Relaxed point defects in KBa3MgTa3N8 (P21/c)

Each is one defect in a periodic cell, named by the atoms that it adds and removes. Nearby atoms may have rearranged, and its site needn't be the most stable one. Unless it was free, the lattice is the bulk crystal's, which may come from another functional.

One interstitial Ta atom (Ba24K8Mg8N64Ta25, charge +5), loosely relaxed in r2SCAN:
129
Lattice="11.8548 0 -0.0008 0 11.9948 0 -0.2337 0 16.4497" pbc="T T T"
N 9.495 3.944 0.204
N 3.78 4.004 0.182
N 5.476 8.741 0.596
N 11.381 8.796 0.568
Ba 4.359 11.09 0.748
Ba 10.286 11.184 0.776
Mg 1.76 3.527 1.111
Mg 7.753 3.508 1.086
Ta 7.281 8.883 1.09
Ta 1.303 8.966 1.183
Ba 10.373 6.392 1.323
N 7.547 10.867 1.285
N 1.657 10.906 1.394
N 6.499 5.162 1.584
Ba 3.994 6.93 1.744
N 7.461 1.837 2.112
N 0.797 5.051 2.071
N 1.938 1.84 2.251
Ba 10.755 2.985 2.68
Ta 7.202 0.086 2.808
Ba 4.652 2.86 2.818
N 7.522 7.937 2.837
Ta 1.394 0.138 2.899
N 1.644 7.972 2.875
N 11.296 0.196 3.118
N 5.28 0.02 3.207
Ta 7.366 6.071 3.209
Ta 1.405 6.122 3.513
K 9.948 9.146 3.537
N 9.133 5.394 3.645
K 3.975 9.309 3.819
N 3.18 5.466 4.009
N 8.338 11.685 4.36
N 2.356 11.576 4.536
Ta 10.219 0.177 4.774
N 6.293 5.857 4.783
Ta 4.231 0.148 4.881
K 1.642 3.009 4.915
K 7.679 2.984 4.862
N 0.226 6.125 5.06
Ta 10.142 6.009 5.321
N 4.264 2.027 5.351
N 10.326 2.016 5.376
Ta 4.43 5.993 5.439
Ba 6.951 8.833 5.613
Ba 0.963 9.023 5.674
N 9.617 7.706 5.898
N 4.212 7.742 6.093
N 10.887 10.962 6.059
N 4.993 11.023 6.183
N 9.899 4.847 6.867
Ba 7.338 0.242 6.98
N 4.221 4.866 7.009
Mg 9.935 9.415 7.046
Ba 1.344 0.327 7.139
Ta 4.51 2.88 7.12
Ta 10.419 2.928 7.134
Mg 4.117 9.496 7.223
Ba 7.278 5.161 7.521
Ba 1.438 5.297 7.492
N 6.305 2.725 7.665
N 0.337 2.963 7.781
N 8.18 9.842 7.949
N 2.265 9.883 7.969
N 3.388 2.102 8.445
N 9.351 2.066 8.469
N 11.278 9.014 8.564
Ba 10.097 6.742 8.946
N 5.304 9.256 8.908
Ba 4.362 6.787 8.983
Mg 7.531 2.469 9.297
Mg 1.643 2.588 9.342
Ta 1.164 9.057 9.29
Ta 7.125 9.123 9.368
Ba 10.198 11.6 9.395
Ba 4.376 11.761 9.393
N 7.351 7.129 9.527
N 1.74 7.166 9.605
N 0.696 1.044 10.326
N 6.611 1.014 10.374
N 7.538 4.248 10.39
N 1.983 4.293 10.469
Ba 10.557 2.988 10.736
Ba 4.64 3.062 10.78
N 1.12 10 11.04
Ta 1.439 5.958 11.096
Ta 7.205 5.959 11.076
N 7.553 10.072 11.067
N 11.345 5.821 11.258
K 3.87 8.911 11.505
Ta 1.385 11.835 11.602
K 10.097 9.004 11.665
Ta 7.422 11.92 11.658
N 5.333 5.95 11.768
N 3.321 0.163 11.958
N 9.243 0.623 12.026
N 8.467 6.527 12.479
N 2.437 6.489 12.818
K 1.278 2.941 12.897
K 7.639 2.971 12.897
Ta 10.289 5.911 12.883
Ta 4.13 5.678 13.234
N 0.373 11.936 13.297
N 6.31 11.901 13.314
N 3.841 3.734 13.438
Ta 4.373 11.728 13.542
Ta 10.282 0.017 13.595
N 10.157 4.112 13.644
Ba 7.036 9.146 13.713
Ba 1.076 9.131 13.8
N 4.121 9.945 14.1
N 10.929 7.114 14.202
N 9.739 10.319 14.216
Ba 7.918 5.811 15.022
N 4.867 6.354 14.988
N 3.961 0.952 15.111
Ta 4.201 2.844 15.075
N 10.045 1.198 15.172
Ta 10.431 3.145 15.338
Ba 1.168 5.868 15.349
Mg 10 8.595 15.313
Mg 4.103 8.356 15.393
N 6.041 3.429 15.583
Ba 7.335 0.788 15.698
Ba 1.212 0.717 15.766
N 0.412 3.24 15.855
N 8.165 8.16 16.158
N 2.264 8.246 16.319
Ta 5.219 4.984 16.387

One interstitial Ta atom (Ba24K8Mg8N64Ta25, charge +4, atomic moments summing to 0.7 μB), loosely relaxed in r2SCAN:
129
Lattice="11.8548 0 -0.0008 0 11.9948 0 -0.2337 0 16.4497" pbc="T T T"
N 3.744 4 0.206
N 9.487 3.955 0.221
N 5.469 8.729 0.609
N 11.373 8.795 0.568
Ba 4.351 11.077 0.735
Ba 10.277 11.19 0.753
Mg 7.71 3.51 1.043
Mg 1.785 3.548 1.106
Ta 7.278 8.876 1.085
Ta 1.293 8.968 1.183
Ba 10.37 6.381 1.318
N 7.543 10.861 1.285
N 1.645 10.913 1.377
N 6.487 5.152 1.628
Ba 3.987 6.899 1.744
N 7.461 1.833 2.104
N 0.788 5.048 2.101
N 1.907 1.843 2.25
Ba 10.749 2.98 2.644
Ta 7.2 0.087 2.8
Ba 4.655 2.87 2.787
N 7.537 7.931 2.828
Ta 1.382 0.136 2.89
N 1.625 7.982 2.884
N 11.284 0.181 3.116
N 5.275 0.022 3.198
Ta 7.365 6.063 3.213
Ta 1.398 6.132 3.526
K 9.959 9.143 3.522
N 9.142 5.392 3.656
K 3.972 9.303 3.806
N 3.174 5.477 4.027
N 8.332 11.692 4.363
N 2.352 11.577 4.528
Ta 10.213 0.177 4.774
K 7.688 2.984 4.835
N 6.294 5.878 4.799
Ta 4.227 0.153 4.87
K 1.634 3.016 4.892
N 0.23 6.137 5.083
N 4.255 2.032 5.347
Ta 10.144 6.009 5.326
N 10.328 2.016 5.378
Ta 4.43 6.001 5.448
Ba 6.954 8.828 5.59
Ba 0.963 9.028 5.681
N 9.613 7.707 5.898
N 4.208 7.749 6.106
N 10.884 10.962 6.061
N 4.989 11.028 6.174
N 9.896 4.844 6.874
Ba 7.334 0.24 6.973
N 4.228 4.868 7.018
Mg 9.931 9.413 7.043
Ba 1.352 0.335 7.127
Ta 4.509 2.879 7.117
Ta 10.42 2.926 7.137
Mg 4.119 9.506 7.228
Ba 7.275 5.155 7.515
Ba 1.442 5.294 7.498
N 6.304 2.718 7.664
N 0.342 2.96 7.775
N 8.173 9.842 7.935
N 2.264 9.892 7.978
N 3.384 2.101 8.439
N 9.355 2.06 8.474
N 11.274 9.013 8.564
N 5.302 9.267 8.92
Ba 10.105 6.734 8.954
Ba 4.362 6.796 8.993
Mg 7.533 2.465 9.299
Mg 1.641 2.588 9.344
Ta 1.16 9.063 9.295
Ta 7.129 9.122 9.359
Ba 10.206 11.596 9.396
Ba 4.376 11.771 9.409
N 7.353 7.126 9.511
N 1.736 7.173 9.61
N 0.697 1.051 10.335
N 6.617 1.008 10.377
N 7.548 4.246 10.388
N 1.991 4.294 10.459
Ba 10.548 2.983 10.763
Ba 4.643 3.072 10.785
N 1.106 10.007 11.045
Ta 1.439 5.954 11.097
Ta 7.212 5.963 11.069
N 7.587 10.062 11.051
N 11.345 5.806 11.263
K 3.853 8.907 11.523
Ta 1.387 11.841 11.611
K 10.111 9.002 11.677
Ta 7.439 11.906 11.653
N 5.344 5.959 11.752
N 3.321 0.157 11.962
N 9.255 0.618 12.027
N 8.472 6.544 12.466
N 2.436 6.474 12.81
K 1.317 2.954 12.919
K 7.59 2.961 12.913
Ta 10.286 5.912 12.889
Ta 4.143 5.673 13.228
N 6.33 11.847 13.299
N 0.385 11.96 13.31
N 3.881 3.737 13.417
Ta 4.389 11.719 13.546
Ta 10.292 0.023 13.605
N 10.128 4.116 13.646
Ba 7.027 9.121 13.705
Ba 1.069 9.144 13.828
N 4.122 9.935 14.107
N 10.945 7.114 14.198
N 9.778 10.311 14.214
Ba 7.89 5.784 15.012
N 4.864 6.371 14.967
N 4.02 0.925 15.114
Ta 4.244 2.846 15.08
N 10.03 1.196 15.178
Ta 10.401 3.15 15.347
Ba 1.199 5.845 15.336
Mg 9.996 8.581 15.311
Mg 4.101 8.344 15.397
N 6.112 3.437 15.604
Ba 7.287 0.812 15.687
Ba 1.261 0.787 15.765
N 0.364 3.266 15.887
N 8.155 8.156 16.145
N 2.254 8.242 16.322
Ta 5.204 4.994 16.386

N in place of one K atom (Ba24K7Mg8N65Ta24, charge +2), loosely relaxed in r2SCAN:
128
Lattice="11.8548 0 -0.0008 0 11.9948 0 -0.2337 0 16.4497" pbc="T T T"
N 9.268 3.742 0.163
N 3.392 3.832 0.242
N 5.373 8.667 0.643
N 11.371 8.699 0.594
Ba 4.37 11.147 0.706
Ba 10.294 11.079 0.708
Ba 10.516 6.103 1.077
Ta 1.336 8.82 1.066
Mg 1.638 3.511 1.223
Mg 7.528 3.529 1.163
Ta 7.171 8.876 1.177
N 1.635 10.807 1.231
Ba 4.254 6.272 1.309
N 7.467 10.869 1.288
N 6.627 5.076 2.085
N 1.828 1.708 2.207
N 7.699 1.772 2.259
N 0.694 4.878 2.364
Ba 10.562 2.835 2.567
Ba 4.673 2.901 2.645
N 1.701 7.863 2.763
Ta 1.358 11.983 2.783
Ta 7.253 0.039 2.851
N 7.408 8.013 2.951
N 11.26 0.06 3.104
N 5.314 0.129 3.163
Ta 7.458 6.121 3.408
K 10.001 8.92 3.383
Ta 1.533 6.078 3.524
K 4.18 9.023 3.471
N 9.326 5.494 3.715
N 3.344 5.381 3.908
N 2.411 11.433 4.386
N 8.345 11.44 4.411
K 1.615 2.98 4.714
Ta 4.237 0.112 4.795
Ta 10.186 0.072 4.751
K 7.625 3.073 4.771
N 6.418 5.958 5.077
N 0.416 6.241 5.142
Ta 10.312 6.029 5.35
N 10.138 1.92 5.391
N 4.117 1.951 5.446
Ta 4.483 5.966 5.421
Ba 1.078 8.975 5.475
Ba 6.992 8.844 5.61
N 4.097 7.714 6.004
N 9.719 7.693 5.983
N 10.993 10.955 6.041
N 5.045 11.007 6.093
Ba 1.443 0.226 6.852
Ba 7.366 0.255 6.903
N 10.092 4.806 6.894
N 4.173 4.843 7.017
Mg 10.001 9.457 6.997
Ta 10.444 2.843 7.108
Mg 4.136 9.482 7.064
Ta 4.521 2.872 7.154
Ba 1.388 5.286 7.366
Ba 7.374 5.148 7.521
N 0.439 2.74 7.563
N 6.358 2.72 7.579
N 2.283 9.797 7.826
N 8.297 9.906 8.051
N 9.385 2.067 8.508
N 3.517 2.107 8.61
N 11.298 9.141 8.566
N 5.349 9.255 8.749
Ba 10.129 6.838 8.892
Ba 4.304 6.878 8.936
Mg 1.685 2.597 9.076
Ta 1.182 9.177 9.222
Mg 7.511 2.494 9.29
Ta 7.128 9.137 9.366
Ba 10.191 11.577 9.37
Ba 4.441 11.708 9.432
N 1.573 7.189 9.625
N 7.458 7.169 9.567
N 7.702 4.258 10.427
N 6.628 1.101 10.483
N 1.51 4.103 10.576
N 1.144 10.645 10.6
N 1.144 1.935 10.963
Ba 10.26 3.054 10.988
Ba 4.615 2.955 11.057
Ta 7.168 5.946 11.077
Ta 1.204 6.075 11.141
N 7.324 10.094 11.089
N 5.204 5.805 11.312
N 1.307 3.147 11.482
N 11.172 6.146 11.468
K 9.842 8.932 11.697
K 3.925 9.082 11.729
Ta 7.451 11.935 11.715
Ta 1.51 0.1 11.787
N 3.4 0.166 12.033
N 9.385 0.411 11.967
N 2.3 6.642 12.605
N 8.176 6.483 12.702
Ta 4.167 5.946 12.969
K 7.384 3.091 13.133
Ta 10.022 5.894 13.097
N 6.446 0.011 13.394
N 0.504 11.794 13.389
N 10.026 4.019 13.574
Ta 10.373 11.879 13.623
N 4.079 4.139 13.653
Ta 4.495 11.915 13.687
Ba 6.908 9.128 13.878
Ba 0.851 8.954 13.958
N 4.997 7.083 14.191
N 9.919 10.164 14.227
N 4.179 10.204 14.339
N 10.772 6.895 14.485
Ba 1.383 5.406 15.005
N 10.082 1.08 15.137
N 4.082 1.13 15.153
Ta 4.32 3.119 15.348
Ta 10.253 3.08 15.324
Ba 7.092 5.789 15.368
Mg 4.015 8.437 15.371
Mg 9.868 8.453 15.42
Ba 1.352 1.022 15.734
Ba 7.322 0.955 15.844
N 6.078 3.279 15.96
N 0.088 3.338 16.096
N 2.138 8.027 16.101
N 8.069 8.15 16.272

N in place of one K atom (Ba24K7Mg8N65Ta24, charge -2), loosely relaxed in r2SCAN:
128
Lattice="11.8548 0 -0.0008 0 11.9948 0 -0.2337 0 16.4497" pbc="T T T"
N 3.405 3.888 0.235
N 9.331 3.729 0.281
N 5.343 8.729 0.616
N 11.357 8.741 0.634
Ba 4.371 11.209 0.641
Ba 10.269 11.097 0.745
Ba 10.645 6.085 1.033
Ta 1.339 8.8 1.06
Ta 7.152 8.917 1.137
Mg 1.646 3.484 1.179
Mg 7.538 3.546 1.185
N 7.45 10.915 1.198
Ba 4.233 6.311 1.287
N 1.72 10.763 1.319
N 6.636 5.095 2.123
N 1.924 1.699 2.172
N 7.611 1.79 2.296
N 0.725 4.781 2.417
Ba 4.687 2.914 2.622
Ba 10.534 2.875 2.687
N 1.638 7.785 2.746
Ta 1.401 0.018 2.814
Ta 7.23 0.013 2.812
N 7.419 8.062 2.908
N 11.297 0.137 3.103
N 5.308 11.969 3.196
Ta 7.486 6.18 3.409
K 10.055 8.852 3.419
K 4.059 9.117 3.447
Ta 1.556 6.009 3.56
N 9.355 5.558 3.72
N 3.412 5.403 3.889
N 8.366 11.326 4.287
N 2.404 11.569 4.474
Ta 10.172 0.002 4.723
K 1.712 2.897 4.79
K 7.497 3.158 4.785
Ta 4.268 0.167 4.851
N 6.448 6.064 5.082
N 0.482 6.122 5.206
N 4.391 2.056 5.34
N 9.884 1.805 5.41
Ta 4.507 6.047 5.419
Ta 10.363 6 5.389
Ba 1.063 8.816 5.646
Ba 6.96 8.987 5.574
N 9.865 7.684 6.041
N 4.081 7.801 5.955
N 10.959 10.856 5.999
N 5.001 11.092 6.214
Ba 7.488 0.424 6.877
N 10.019 4.741 6.855
Ba 1.349 0.062 7.045
N 4.255 4.919 7.007
Ta 10.372 2.773 7.077
Ta 4.561 2.932 7.132
Mg 9.985 9.432 7.142
Mg 4.11 9.505 7.162
N 0.374 2.589 7.395
Ba 1.47 5.027 7.581
Ba 7.374 5.249 7.571
N 6.349 2.773 7.73
N 8.169 10.007 7.891
N 2.253 9.683 7.967
N 3.366 2.151 8.395
N 9.356 2.029 8.51
N 5.329 9.232 8.813
N 11.167 9.151 8.808
Ba 10.308 6.61 9.006
Ba 4.166 6.883 9.009
Mg 1.457 2.344 9.113
Ta 7.152 9.198 9.302
Ba 4.607 11.922 9.348
Mg 7.578 2.612 9.436
Ta 1.122 8.991 9.355
N 1.42 7.033 9.485
Ba 10.174 11.679 9.515
N 7.626 7.278 9.567
N 0.742 0.809 10.206
N 1.439 4.149 10.17
N 7.987 4.434 10.393
N 6.606 1.257 10.604
N 7.386 10.208 10.985
Ta 7.3 6.044 11.058
N 1.378 9.898 11.117
Ba 3.846 3.035 11.185
Ba 10.79 2.959 11.17
Ta 1.225 5.92 11.189
N 5.343 5.838 11.282
N 11.216 6.264 11.632
K 9.878 8.926 11.596
K 4.028 9.16 11.634
Ta 1.475 11.772 11.605
N 1.392 3.992 11.684
Ta 7.397 0.004 11.751
N 3.382 0.259 11.911
N 9.283 0.503 12.087
N 2.499 6.736 12.476
N 8.221 6.604 12.736
K 7.277 3.154 12.846
Ta 4.298 6.051 12.934
Ta 10.018 5.897 13.157
N 0.392 11.861 13.263
N 6.358 11.917 13.421
N 9.912 4.005 13.636
Ta 4.389 11.944 13.6
Ta 10.327 11.882 13.644
N 4.149 4.273 13.723
Ba 0.883 8.923 13.773
Ba 6.962 9.154 13.832
N 5.095 7.202 14.181
N 9.886 10.135 14.22
N 3.959 10.272 14.311
N 10.755 6.801 14.624
Ba 1.433 5.292 14.772
N 4.025 1.218 15.052
N 10.09 1.067 15.206
Ta 4.338 3.177 15.344
Ba 7.157 5.79 15.33
Mg 3.982 8.48 15.321
Ta 10.242 3.071 15.363
Mg 9.894 8.456 15.427
Ba 1.312 0.973 15.615
Ba 7.301 0.986 15.761
N 0.132 3.325 16.025
N 6.098 3.295 15.984
N 2.121 7.983 16.092
N 8.051 8.182 16.243

N in place of one K atom (Ba24K7Mg8N65Ta24, charge -4), loosely relaxed in r2SCAN:
128
Lattice="11.8548 0 -0.0008 0 11.9948 0 -0.2337 0 16.4497" pbc="T T T"
N 3.307 3.889 0.097
N 9.146 3.662 0.267
Ba 4.233 11.262 0.591
N 5.323 8.789 0.674
N 11.32 8.757 0.66
Ba 10.412 11.213 0.708
Ba 10.755 6.028 0.961
Ta 1.314 8.849 1.085
Ta 7.148 8.9 1.136
Mg 1.632 3.486 1.194
Ba 4.21 6.296 1.183
N 7.6 10.878 1.199
Mg 7.476 3.514 1.311
N 1.679 10.781 1.396
N 2.024 1.745 2.231
N 6.607 5.099 2.197
N 7.61 1.751 2.356
Ba 4.647 2.895 2.526
N 0.786 4.791 2.5
Ba 10.532 2.943 2.643
N 1.682 7.812 2.735
Ta 1.419 0.076 2.839
Ta 7.256 11.956 2.812
N 7.339 8.102 2.942
N 11.319 0.214 3.139
N 5.321 11.874 3.162
K 9.963 8.929 3.321
Ta 7.499 6.222 3.417
K 4.144 9.092 3.392
Ta 1.614 6.062 3.585
N 9.409 5.682 3.656
N 3.473 5.459 3.885
N 8.385 11.339 4.32
N 2.41 11.577 4.485
Ta 10.165 0.099 4.74
Ta 4.288 0.17 4.807
K 1.732 2.926 4.763
K 7.39 3.141 4.756
N 6.535 6.083 5.129
N 4.438 2.073 5.248
N 0.514 6.241 5.211
N 9.866 1.942 5.295
Ta 10.395 6.129 5.341
Ta 4.58 6.083 5.411
Ba 1.025 8.962 5.546
Ba 6.977 8.989 5.62
N 4.171 7.834 5.966
N 9.919 7.827 5.989
N 10.943 11.043 6.1
N 4.992 11.138 6.21
N 10.063 4.871 6.805
Ba 7.453 0.443 6.893
Ba 1.455 0.166 7.041
Ta 10.333 2.885 6.984
N 4.284 4.941 6.974
Ta 4.51 2.939 7.061
Mg 9.99 9.537 7.166
Mg 4.109 9.553 7.159
N 0.293 2.61 7.428
Ba 1.496 5.025 7.477
Ba 7.39 5.118 7.583
N 6.223 2.689 7.778
N 2.209 9.708 7.874
N 8.169 10.078 7.92
N 3.22 2.164 8.212
N 9.209 2.181 8.326
N 5.3 9.292 8.825
N 11.146 9.218 8.851
Ba 10.275 6.646 8.96
Ba 4.198 6.898 8.968
Mg 1.411 2.415 9.127
Ba 4.593 0.094 9.349
Ta 1.12 9.041 9.299
Ta 7.135 9.215 9.288
Mg 7.525 2.604 9.431
N 1.375 7.064 9.389
N 7.624 7.281 9.384
Ba 10.261 11.932 9.371
N 1.391 4.219 10.143
N 0.871 0.772 10.216
N 7.732 4.464 10.344
N 6.804 1.018 10.427
Ta 1.218 5.908 10.965
Ta 7.289 6.168 10.98
N 1.492 9.804 11.088
N 7.369 9.993 11.087
N 5.378 6.275 11.292
N 11.231 5.995 11.607
K 9.954 9.014 11.566
K 4.149 9.13 11.61
Ta 1.516 11.665 11.622
Ba 3.254 2.922 11.704
Ba 11.198 2.875 11.67
Ta 7.501 11.833 11.694
N 3.425 0.106 11.929
N 9.401 0.289 11.969
N 2.514 6.338 12.392
N 8.26 6.73 12.627
K 7.196 3.051 12.669
Ta 4.387 6.014 12.943
Ta 9.979 5.939 13.129
N 0.362 11.557 13.237
N 1.32 2.949 13.253
N 6.474 11.945 13.363
Ta 10.314 11.762 13.624
Ta 4.511 11.902 13.576
N 4.686 4.221 13.663
N 9.703 4.115 13.756
Ba 0.86 8.791 13.81
Ba 6.947 9.073 13.843
N 4.995 7.165 14.283
N 9.756 10.1 14.302
N 4.145 10.249 14.334
Ba 1.313 5.095 14.641
N 10.749 6.891 14.554
N 4.135 1.196 14.988
N 10.078 1.088 15.082
Ba 1.311 1.308 15.148
Ta 4.354 3.157 15.31
Ba 7.163 5.595 15.282
Ta 10.131 3.076 15.403
Mg 4.005 8.523 15.374
Mg 9.814 8.438 15.49
Ba 7.281 0.971 15.779
N 2.129 8.142 16.104
N 5.951 3.195 16.248
N -0.107 3.436 16.29
N 7.978 8.007 16.271

N in place of one K atom (Ba24K7Mg8N65Ta24, charge +1, atomic moments summing to 0.7 μB), loosely relaxed in r2SCAN:
128
Lattice="11.8548 0 -0.0008 0 11.9948 0 -0.2337 0 16.4497" pbc="T T T"
N 9.285 3.727 0.206
N 3.396 3.842 0.249
N 5.364 8.673 0.64
N 11.367 8.705 0.604
Ba 4.364 11.143 0.702
Ba 10.29 11.085 0.708
Ba 10.546 6.086 1.058
Ta 1.339 8.818 1.059
Mg 1.635 3.51 1.212
Mg 7.533 3.523 1.179
Ta 7.165 8.868 1.174
N 1.637 10.806 1.23
Ba 4.258 6.268 1.308
N 7.481 10.86 1.28
N 6.618 5.052 2.116
N 1.836 1.711 2.204
N 7.707 1.762 2.271
N 0.703 4.862 2.382
Ba 10.558 2.841 2.608
Ba 4.676 2.895 2.64
Ta 7.265 0.024 2.847
N 1.698 7.848 2.754
Ta 1.366 11.987 2.784
N 7.386 8.006 2.95
N 5.325 0.103 3.148
N 11.271 0.061 3.11
Ta 7.458 6.117 3.418
K 9.982 8.911 3.376
Ta 1.541 6.068 3.537
K 4.177 9.017 3.468
N 9.333 5.499 3.714
N 3.357 5.382 3.912
N 2.423 11.44 4.381
N 8.351 11.41 4.403
K 1.637 2.974 4.721
Ta 4.257 0.106 4.783
Ta 10.187 0.062 4.753
K 7.598 3.076 4.775
N 6.431 5.943 5.092
N 0.425 6.234 5.156
N 10.085 1.906 5.396
N 4.174 1.954 5.411
Ta 4.494 5.961 5.432
Ta 10.317 6.03 5.355
Ba 1.045 8.976 5.462
Ba 6.991 8.843 5.625
N 4.126 7.713 5.999
N 9.734 7.7 5.984
N 5.052 10.996 6.084
N 10.989 10.956 6.054
Ba 1.478 0.231 6.867
Ba 7.39 0.291 6.909
N 10.092 4.8 6.89
N 4.169 4.83 7.018
Mg 9.99 9.461 7.023
Ta 10.427 2.832 7.111
Ta 4.52 2.855 7.147
Mg 4.127 9.477 7.068
Ba 1.406 5.246 7.41
N 0.426 2.713 7.539
Ba 7.39 5.139 7.545
N 6.345 2.712 7.63
N 2.249 9.768 7.771
N 8.269 9.952 8.03
N 3.461 2.054 8.53
N 9.373 2.066 8.518
N 11.265 9.136 8.602
N 5.326 9.253 8.757
Ba 10.136 6.8 8.927
Ba 4.297 6.852 8.946
Mg 1.645 2.584 9.096
Ta 1.173 9.176 9.201
Ta 7.121 9.163 9.349
Mg 7.507 2.519 9.355
Ba 10.229 11.613 9.385
Ba 4.469 11.73 9.442
N 1.56 7.194 9.599
N 7.466 7.201 9.558
N 7.808 4.321 10.408
N 1.57 4.153 10.502
N 6.58 1.166 10.563
N 1.203 10.643 10.565
N 1.107 1.892 10.94
Ba 10.373 3.061 11.04
Ba 4.357 2.942 11.107
Ta 7.204 5.971 11.072
Ta 1.227 6.056 11.105
N 7.293 10.126 11.066
N 5.245 5.794 11.308
N 1.292 3.181 11.509
N 11.199 6.148 11.504
K 9.808 8.941 11.672
K 3.898 9.111 11.711
Ta 7.43 11.953 11.733
Ta 1.517 0.12 11.754
N 3.417 0.207 12.043
N 9.363 0.416 11.977
N 2.348 6.643 12.57
N 8.2 6.548 12.694
K 7.319 3.098 13.03
Ta 4.199 5.955 12.958
Ta 10.025 5.907 13.106
N 0.488 11.787 13.361
N 6.447 11.974 13.428
N 9.95 4.035 13.607
Ta 10.368 11.873 13.617
N 4.093 4.157 13.68
Ta 4.491 11.915 13.692
Ba 0.845 8.949 13.927
Ba 6.911 9.123 13.865
N 5.02 7.095 14.19
N 9.917 10.155 14.224
N 4.15 10.205 14.342
N 10.78 6.883 14.512
Ba 1.388 5.385 14.946
N 10.092 1.078 15.139
N 4.082 1.137 15.16
Ta 10.241 3.081 15.334
Ba 7.136 5.761 15.342
Ta 4.326 3.124 15.361
Mg 4.009 8.432 15.36
Mg 9.867 8.451 15.423
Ba 1.349 1.022 15.704
Ba 7.331 0.961 15.836
N 6.083 3.277 15.98
N 0.094 3.343 16.076
N 2.125 8.017 16.086
N 8.061 8.136 16.27

N in place of one K atom (Ba24K7Mg8N65Ta24, charge -1, atomic moments summing to 0.6 μB), loosely relaxed in r2SCAN:
128
Lattice="11.8548 0 -0.0008 0 11.9948 0 -0.2337 0 16.4497" pbc="T T T"
N 3.409 3.889 0.238
N 9.323 3.739 0.258
N 5.352 8.726 0.605
N 11.361 8.737 0.617
Ba 10.259 11.088 0.743
Ba 4.358 11.208 0.653
Ba 10.631 6.09 1.044
Ta 1.339 8.795 1.063
Ta 7.157 8.92 1.135
Mg 1.651 3.482 1.187
Mg 7.534 3.544 1.171
N 7.441 10.918 1.212
Ba 4.239 6.308 1.299
N 1.712 10.759 1.317
N 6.639 5.097 2.11
N 1.92 1.693 2.178
N 7.614 1.794 2.292
N 0.716 4.782 2.413
Ba 4.687 2.912 2.635
Ba 10.535 2.867 2.663
Ta 1.398 0.01 2.815
Ta 7.229 0.023 2.823
N 1.632 7.787 2.753
N 7.426 8.057 2.902
N 11.292 0.135 3.096
N 5.306 11.99 3.206
Ta 7.485 6.176 3.402
K 10.057 8.855 3.418
K 4.063 9.116 3.438
Ta 1.549 6.007 3.556
N 9.352 5.549 3.72
N 3.401 5.39 3.894
N 8.363 11.349 4.308
N 2.397 11.552 4.479
Ta 10.181 0.005 4.724
K 1.685 2.89 4.781
K 7.54 3.155 4.783
Ta 4.257 0.163 4.858
N 6.441 6.063 5.073
N 0.475 6.119 5.205
N 9.94 1.804 5.445
N 4.347 2.048 5.368
Ta 4.503 6.041 5.413
Ta 10.357 5.994 5.386
Ba 1.077 8.825 5.623
Ba 6.962 8.979 5.567
N 9.858 7.676 6.043
N 4.062 7.792 5.951
N 10.974 10.845 5.983
N 5.007 11.094 6.218
Ba 7.483 0.409 6.873
N 10.014 4.745 6.866
Ba 1.316 0.083 7.034
N 4.262 4.915 7.008
Ta 10.381 2.786 7.115
Ta 4.565 2.931 7.146
Mg 9.995 9.435 7.117
Mg 4.107 9.499 7.136
N 0.382 2.647 7.48
Ba 1.486 5.056 7.525
Ba 7.366 5.253 7.558
N 6.365 2.78 7.71
N 8.184 9.986 7.891
N 2.267 9.731 7.971
N 3.413 2.173 8.468
N 9.368 2.04 8.554
N 5.339 9.215 8.782
N 11.185 9.163 8.79
Ba 10.269 6.656 8.967
Ba 4.195 6.886 8.997
Mg 1.511 2.334 9.156
Ta 1.135 9.021 9.345
Ta 7.154 9.191 9.297
Ba 4.561 11.84 9.333
Mg 7.559 2.606 9.429
N 1.44 7.05 9.473
Ba 10.155 11.643 9.522
N 7.614 7.268 9.591
N 0.706 0.831 10.22
N 1.513 4.157 10.226
N 7.975 4.407 10.414
N 6.538 1.297 10.624
N 7.368 10.242 10.957
Ba 10.676 2.924 11.118
Ba 4.155 2.955 11.141
Ta 7.287 6.02 11.071
N 1.372 9.919 11.108
Ta 1.218 5.988 11.164
N 5.325 5.804 11.281
N 1.472 3.98 11.611
N 11.211 6.2 11.59
K 9.86 8.912 11.618
K 4.011 9.143 11.65
Ta 1.462 11.795 11.61
Ta 7.362 0.03 11.747
N 3.371 0.276 11.915
N 9.249 0.539 12.087
N 2.47 6.731 12.478
N 8.217 6.574 12.744
K 7.338 3.158 12.93
Ta 4.275 6.024 12.93
Ta 10.022 5.88 13.148
N 0.375 11.874 13.262
N 6.34 11.908 13.42
N 9.954 3.992 13.615
Ta 4.37 11.939 13.607
Ta 10.309 11.895 13.637
N 4.121 4.243 13.7
Ba 0.898 8.977 13.804
Ba 6.95 9.157 13.836
N 5.074 7.183 14.166
N 9.882 10.143 14.205
N 3.936 10.26 14.304
N 10.764 6.809 14.592
Ba 1.428 5.348 14.832
N 4.027 1.205 15.068
N 10.093 1.067 15.208
Ta 4.329 3.168 15.342
Mg 3.98 8.472 15.323
Ta 10.249 3.071 15.36
Ba 7.137 5.807 15.353
Mg 9.896 8.456 15.412
Ba 1.32 0.977 15.624
Ba 7.305 0.981 15.765
N 0.131 3.328 16.038
N 6.095 3.292 15.964
N 2.123 7.978 16.096
N 8.057 8.195 16.235
